Relaxed point defects in FeP4 (P21/c)

Each is one defect in a periodic cell, named by the atoms that it adds and removes. Nearby atoms may have rearranged, and its site needn't be the most stable one. Unless it was free, the lattice is the bulk crystal's, which may come from another functional.

Si in place of one P atom (Fe48P191Si, charge -1), relaxed in r2SCAN:
240
Lattice="7.4171 0 -13.7111 9.2303 13.6413 -0.0035 9.2303 -13.6413 -0.0035" pbc="T T T"
Fe 7.419 0.001 -13.709
Fe 16.651 -0.004 -13.712
Fe 21.266 -0.003 -13.712
P 9.716 -2.991 -13.499
P 14.333 -2.992 -13.499
P 18.949 -2.996 -13.499
P 23.564 -2.993 -13.502
P 13.636 -7.584 -13.224
P 18.253 -7.584 -13.228
P 13.638 6.056 -13.227
P 18.252 6.058 -13.229
Fe 11.212 -4.507 -12.898
Fe 15.828 -4.508 -12.901
Fe 20.445 -4.511 -12.901
Fe 15.828 9.131 -12.9
P 16.12 -9.888 -12.777
P 11.506 3.753 -12.782
P 16.122 3.75 -12.785
P 20.735 3.751 -12.781
P 8.81 1.465 -12.703
P 13.429 1.462 -12.711
P 18.043 1.46 -12.71
P 22.657 1.461 -12.709
P 8.367 -1.545 -12.373
P 12.979 -1.543 -12.372
P 17.595 -1.547 -12.373
P 22.211 -1.545 -12.372
P 15.393 -12.911 -11.998
P 12.591 -6.089 -11.995
P 17.209 -6.091 -11.999
P 10.776 0.727 -12.002
P 15.392 0.726 -12.004
P 20.008 0.728 -12.002
P 12.594 7.547 -11.994
P 17.208 7.55 -11.997
P 15.003 -8.364 -11.622
P 10.387 5.275 -11.623
P 15.009 5.276 -11.628
P 19.619 5.279 -11.627
P 9.941 -5.355 -11.289
P 14.557 -5.356 -11.291
P 19.173 -5.359 -11.292
P 14.558 8.283 -11.29
P 11.861 -3.065 -11.215
P 16.479 -3.071 -11.216
P 21.095 -3.072 -11.218
P 16.478 10.573 -11.218
Fe 16.771 -11.327 -11.1
Fe 12.163 2.314 -11.106
Fe 16.772 2.31 -11.1
Fe 21.386 2.31 -11.1
P 9.724 -0.766 -10.774
P 14.346 -0.762 -10.771
P 18.963 -0.764 -10.773
P 23.579 -0.762 -10.771
P 13.652 -9.812 -10.494
P 9.038 3.827 -10.492
P 13.654 3.831 -10.504
P 18.267 3.828 -10.499
Fe 11.327 -6.817 -10.288
Fe 15.949 -6.814 -10.294
Fe 11.334 6.821 -10.287
Fe 15.95 6.822 -10.287
P 9.016 -3.826 -10.07
P 13.629 -3.828 -10.074
P 18.247 -3.833 -10.072
P 13.634 9.811 -10.069
P 8.336 0.756 -9.801
P 12.935 0.763 -9.799
P 17.552 0.76 -9.8
P 22.172 0.763 -9.797
Fe 10.512 -2.311 -9.472
Fe 15.129 -2.314 -9.473
Fe 19.743 -2.314 -9.474
Fe 15.13 11.328 -9.472
P 10.815 3.056 -9.364
P 15.419 3.067 -9.356
P 20.037 3.067 -9.356
P 15.43 -10.561 -9.33
P 12.72 -8.276 -9.286
P 17.331 -8.288 -9.272
P 12.727 5.357 -9.286
P 17.34 5.358 -9.283
P 12.268 -5.27 -8.944
P 16.893 -5.284 -8.946
P 12.278 8.36 -8.945
P 16.893 8.365 -8.946
P 10.074 -7.55 -8.575
P 14.675 -7.532 -8.581
P 7.278 -0.725 -8.562
P 11.892 -0.73 -8.564
P 16.507 -0.731 -8.569
P 21.123 -0.731 -8.57
P 10.075 6.087 -8.576
P 14.689 6.092 -8.579
P 14.309 -12.1 -8.19
P 9.688 1.54 -8.215
P 14.301 1.544 -8.198
P 18.92 1.543 -8.199
P 9.243 -1.46 -7.858
P 13.857 -1.466 -7.865
P 18.473 -1.466 -7.864
P 13.856 12.174 -7.861
P 15.779 -3.756 -7.791
P 11.159 -3.747 -7.788
P 11.161 9.884 -7.787
P 15.779 9.89 -7.788
Fe 11.451 -9.133 -7.672
Fe 16.022 -9.086 -7.684
Fe 11.473 4.513 -7.682
Fe 16.071 4.508 -7.674
P 13.637 -6.051 -7.353
P 9.03 -6.059 -7.342
P 18.258 -6.068 -7.342
P 13.645 7.581 -7.341
P 12.955 -10.648 -7.068
Si 8.318 3.03 -7.103
P 12.946 2.99 -7.07
P 17.565 2.99 -7.072
Fe 10.647 -0.019 -6.85
Fe 15.25 -0.002 -6.86
Fe 19.862 -0.002 -6.86
Fe 6.004 -0.018 -6.846
P 8.316 -2.989 -6.642
P 12.931 -2.992 -6.642
P 17.546 -2.995 -6.646
P 12.93 10.646 -6.647
P 12.238 -7.583 -6.375
P 7.618 6.045 -6.369
P 12.237 6.052 -6.375
P 16.85 6.057 -6.374
Fe 9.811 -4.51 -6.042
Fe 14.427 -4.509 -6.045
Fe 9.81 9.13 -6.042
Fe 14.427 9.131 -6.044
P 12.026 -12.179 -5.852
P 10.105 -9.89 -5.925
P 14.732 -9.886 -5.933
P 7.405 1.457 -5.855
P 12.018 1.46 -5.852
P 16.639 1.461 -5.854
P 14.717 3.75 -5.928
P 10.107 3.761 -5.917
P 6.962 -1.543 -5.51
P 11.576 -1.543 -5.515
P 16.192 -1.545 -5.52
P 11.578 12.095 -5.517
P 9.364 0.729 -5.152
P 11.192 -6.093 -5.14
P 15.811 -6.096 -5.144
P 4.762 0.726 -5.14
P 13.988 0.727 -5.149
P 18.605 0.728 -5.15
P 11.191 7.544 -5.141
P 15.807 7.549 -5.14
P 8.988 -8.365 -4.769
P 13.605 -8.37 -4.774
P 9.005 5.276 -4.767
P 13.601 5.272 -4.769
P 8.542 -5.359 -4.432
P 13.159 -5.361 -4.436
P 5.849 -3.07 -4.357
P 10.464 -3.07 -4.357
P 15.077 -3.07 -4.361
P 8.541 8.28 -4.431
P 13.156 8.281 -4.436
P 10.462 10.571 -4.361
Fe 10.752 -11.33 -4.242
Fe 6.129 2.306 -4.228
Fe 10.767 2.306 -4.228
Fe 15.369 2.31 -4.244
P 3.713 -0.763 -3.912
P 8.339 -0.764 -3.915
P 12.946 -0.765 -3.915
P 17.559 -0.763 -3.918
P 12.25 -9.812 -3.642
P 7.64 3.824 -3.646
P 12.251 3.821 -3.639
P 16.864 3.828 -3.644
Fe 9.932 -6.822 -3.428
Fe 14.548 -6.823 -3.431
Fe 9.936 6.824 -3.424
Fe 14.548 6.819 -3.431
P 7.615 -3.831 -3.214
P 12.232 -3.833 -3.216
P 16.846 -3.831 -3.22
P 12.231 9.811 -3.217
P 2.305 0.761 -2.94
P 6.923 0.758 -2.946
P 11.536 0.757 -2.944
P 16.149 0.761 -2.945
Fe 4.495 -2.314 -2.613
Fe 9.112 -2.318 -2.612
Fe 13.728 -2.316 -2.615
Fe 9.11 11.329 -2.615
P 9.402 -10.574 -2.497
P 4.791 3.067 -2.5
P 9.409 3.063 -2.501
P 14.019 3.067 -2.496
P 11.323 -8.285 -2.426
P 6.712 5.352 -2.427
P 11.324 5.355 -2.427
P 15.938 5.356 -2.425
P 6.262 -5.28 -2.087
P 10.879 -5.28 -2.088
P 15.493 -5.281 -2.092
P 10.877 8.364 -2.09
P 8.673 -7.551 -1.718
P 13.29 -7.553 -1.722
P 5.878 -0.729 -1.713
P 10.493 -0.733 -1.712
P 15.106 -0.731 -1.713
P 8.675 6.09 -1.721
P 13.288 6.09 -1.721
P 10.49 12.913 -1.712
P 3.673 1.545 -1.34
P 8.291 1.541 -1.346
P 12.903 1.539 -1.341
P 17.517 1.544 -1.343
P 3.226 -1.462 -1.005
P 7.841 -1.466 -1.007
P 12.457 -1.467 -1.006
P 17.072 -1.463 -1.008
P 5.147 -3.753 -0.931
P 9.763 -3.755 -0.932
P 14.379 -3.755 -0.934
P 9.764 9.888 -0.934
Fe 10.053 -9.133 -0.816
Fe 5.439 4.508 -0.815
Fe 10.054 4.507 -0.815
Fe 14.668 4.508 -0.815
P 7.628 -6.059 -0.486
P 12.247 -6.062 -0.489
P 7.63 7.58 -0.488
P 12.245 7.584 -0.489
P 2.319 2.99 -0.212
P 6.937 2.988 -0.219
P 11.55 2.99 -0.216
P 16.165 2.992 -0.214
Fe 4.619 -0.001 -0.002
